Relaxed structures: Zn0.625Cd0.375Te/Zn0.75Cd0.25S0.1875Se0.125Te0.6875 on Zn0.75Cd0.25Te(001)

Each layer is strained to the substrate's lattice, and an alloy is one quasirandom cell.

Bulk Zn0.75Cd0.25S0.1875Se0.125Te0.6875, strained in its (001) plane (4 Cd, 3 S, 2 Se, 11 Te and 12 Zn atoms), relaxed in r2SCAN+rVV10:
32
Lattice="8.7639 0 0 0 8.7639 0 0 0 11.5107" pbc="T T T"
Cd 4.38 4.343 0.643
Zn 0.011 4.361 0.738
Zn 4.451 0.015 0.929
Zn 8.695 0.003 0.958
Se 2.198 8.758 2.152
S 6.57 8.75 2.163
Te 2.123 4.387 2.289
Te 6.651 4.394 2.275
Zn 2.155 2.03 3.532
Zn 6.624 1.972 3.488
Zn 2.242 6.738 3.599
Zn 6.535 6.792 3.552
Te 4.392 2.092 4.88
Se 4.396 6.717 4.866
Te 0.01 2.089 5.042
Te 8.759 6.685 5.062
Cd 4.351 4.492 6.296
Zn 0.021 4.38 6.375
Zn 0.019 0.017 6.692
Cd 4.348 8.71 6.661
S 6.699 0.099 7.846
Te 6.648 4.281 7.886
Te 2.107 4.397 7.992
S 2.053 8.753 7.961
Zn 6.633 1.982 9.237
Zn 2.133 1.976 9.288
Cd 6.634 6.737 9.258
Zn 2.108 6.787 9.292
Te 4.401 1.985 10.673
Te 8.747 2.106 10.848
Te 4.291 6.754 10.764
Te 0.074 6.639 10.937

A superlattice of the two layers (12 Cd, 4 S, 4 Se, 40 Te and 36 Zn atoms), relaxed in r2SCAN:
96
Lattice="8.7639 0 0 0 8.7639 0 0 0 36.2361" pbc="T T T"
Cd 4.417 4.493 0.732
Zn 8.738 4.399 0.781
Zn 4.402 8.665 0.784
Zn 8.751 8.747 0.895
Te 2.219 8.735 2.309
Te 2.102 4.396 2.351
Te 6.672 4.399 2.429
Te 6.553 8.732 2.366
Zn 2.182 2.164 3.81
Zn 6.594 2.159 3.881
Zn 2.161 6.587 3.853
Zn 6.614 6.593 3.931
Te 4.357 2.194 5.309
Te 4.355 6.56 5.327
Te 0.039 2.084 5.388
Te 0.041 6.665 5.437
Zn 0.058 0.006 7.042
Cd 4.306 0 7.07
Cd 0.067 4.36 7.051
Cd 4.299 4.372 7.08
Te 6.681 0.002 8.57
Te 6.572 4.377 8.699
Te 2.067 0.001 8.794
Te 2.175 4.377 8.927
Cd 6.618 2.146 10.374
Zn 2.143 2.151 10.38
Zn 2.143 6.609 10.379
Cd 6.619 6.614 10.368
Te 4.283 2.081 11.93
Te 4.284 6.682 11.931
Te 0.098 2.204 12.063
Te 0.097 6.558 12.063
Zn 0.038 0 13.532
Zn 4.341 0.003 13.548
Cd 4.347 4.38 13.547
Zn 0.056 4.38 13.605
Te 6.587 0.006 14.993
Te 2.175 0.007 15.087
Te 6.666 4.378 15.15
Te 2.116 4.376 15.265
Zn 6.621 2.135 16.592
Zn 6.61 6.63 16.573
Zn 2.153 2.121 16.686
Zn 2.164 6.644 16.658
Te 4.417 2.045 18.073
Te 4.416 6.717 18.057
Te 8.737 2.143 18.208
Te 8.737 6.629 18.158
Cd 4.403 4.385 19.583
Zn 8.742 4.412 19.605
Zn 8.676 8.74 19.763
Zn 4.482 8.756 19.755
Se 2.197 8.732 20.978
S 6.579 8.744 21.043
Te 2.099 4.415 21.158
Te 6.669 4.404 21.208
Zn 2.145 2.02 22.37
Zn 6.632 1.964 22.396
Zn 2.237 6.751 22.498
Zn 6.54 6.803 22.472
Te 4.375 2.093 23.761
Se 4.391 6.721 23.783
Te 0.026 2.084 23.945
Te 0.001 6.694 23.988
Cd 4.342 4.485 25.222
Zn 0.027 4.378 25.303
Zn 0.02 0.025 25.623
Cd 4.349 8.728 25.577
S 6.702 0.1 26.8
Te 6.649 4.276 26.821
Te 2.104 4.4 26.939
S 2.053 8.759 26.913
Zn 6.64 1.981 28.206
Cd 6.641 6.728 28.224
Zn 2.128 1.975 28.256
Zn 2.103 6.795 28.258
Te 4.4 1.983 29.643
Te 4.288 6.764 29.737
Te 8.75 2.108 29.839
Te 0.079 6.642 29.932
Cd 4.372 4.345 31.121
Zn 0.02 4.362 31.269
Zn 4.445 0.021 31.432
Zn 8.701 0.008 31.482
Se 2.206 0.009 32.716
S 6.56 8.756 32.693
Te 2.144 4.376 32.818
Te 6.63 4.392 32.774
Zn 6.594 1.988 34.02
Zn 2.174 2.047 34.126
Zn 2.269 6.724 34.142
Zn 6.509 6.781 34.076
Te 4.415 2.062 35.511
Se 4.409 6.727 35.458
Te 8.735 2.131 35.595
Te 8.747 6.635 35.559
